Relaxed surfaces of SmZn2Ga2 (I4/mmm)

Miller indices refer to the conventional cell with roughly a = 4.1 Å, c = 10.7 Å. A slab's termination, or an adsorbate's site, needn't be the most stable one. Unless it was free, the lattice is the bulk crystal's, which may come from another functional.

A (001) slab with C added as an adsorbate (CGa16Sm8Zn16), relaxed in RPBE with the first 26 atoms held:
41
Lattice="8.4581 0 0 0 8.4581 0 0 0 26.3898" pbc="T T F"
Sm 0 0 6.943
Sm 4.229 0 6.943
Ga 2.115 2.134 7.552
Ga 6.344 2.134 7.552
Ga 2.115 6.324 7.552
Ga 6.344 6.324 7.552
Zn 0 2.202 9.17
Zn 4.229 2.202 9.17
Zn 2.115 4.229 9.173
Zn 6.344 4.229 9.173
Zn 0 6.256 9.17
Zn 4.229 6.256 9.17
Zn 2.115 0 9.284
Zn 6.344 0 9.284
Ga 0 0 10.684
Ga 4.229 0 10.684
Ga 0 4.229 10.717
Ga 4.229 4.229 10.717
Sm 2.115 2.125 11.945
Sm 6.344 2.125 11.945
Sm 2.115 6.333 11.945
Sm 6.344 6.333 11.945
Ga 0 0 13.206
Ga 4.229 0 13.206
Ga 0 4.229 13.173
Ga 4.229 4.229 13.173
Zn 2.115 0 14.592
Zn 6.344 0 14.55
Zn 0.06 2.179 14.707
Zn 4.169 2.179 14.707
Zn 2.115 4.229 14.67
Zn 6.344 4.229 14.683
Zn 0.06 6.279 14.707
Zn 4.169 6.279 14.707
Ga 6.344 2.071 16.244
Ga 6.344 6.387 16.244
Ga 2.115 2.32 16.393
Ga 2.115 6.138 16.393
C 6.344 0 16.768
Sm 0.212 0 17.018
Sm 4.017 0 17.018

A (001) slab with C added as an adsorbate (CGa16Sm8Zn16), relaxed in RPBE with the first 26 atoms held:
41
Lattice="8.4581 0 0 0 8.4581 0 0 0 26.3898" pbc="T T F"
Sm 0 0 6.943
Sm 4.229 0 6.943
Ga 2.115 2.134 7.552
Ga 6.344 2.134 7.552
Ga 2.115 6.324 7.552
Ga 6.344 6.324 7.552
Zn 0 2.202 9.17
Zn 4.229 2.202 9.17
Zn 2.115 4.229 9.173
Zn 6.344 4.229 9.173
Zn 0 6.256 9.17
Zn 4.229 6.256 9.17
Zn 2.115 0 9.284
Zn 6.344 0 9.284
Ga 0 0 10.684
Ga 4.229 0 10.684
Ga 0 4.229 10.717
Ga 4.229 4.229 10.717
Sm 2.115 2.125 11.945
Sm 6.344 2.125 11.945
Sm 2.115 6.333 11.945
Sm 6.344 6.333 11.945
Ga 0 0 13.206
Ga 4.229 0 13.206
Ga 0 4.229 13.173
Ga 4.229 4.229 13.173
Zn 2.115 4.025 14.516
Zn 6.343 0.015 14.624
Zn 4.418 6.302 14.644
Zn 8.266 6.302 14.642
Zn 0.044 2.149 14.713
Zn 4.186 2.148 14.713
Zn 6.343 4.263 14.708
Zn 2.115 8.397 14.721
Ga 2.108 5.758 16.223
Ga 6.344 2.196 16.274
Ga 2.115 2.34 16.508
Ga 6.344 6.31 16.455
C 2.116 7.609 16.791
Sm 0.013 0.045 17.045
Sm 4.218 0.046 17.046
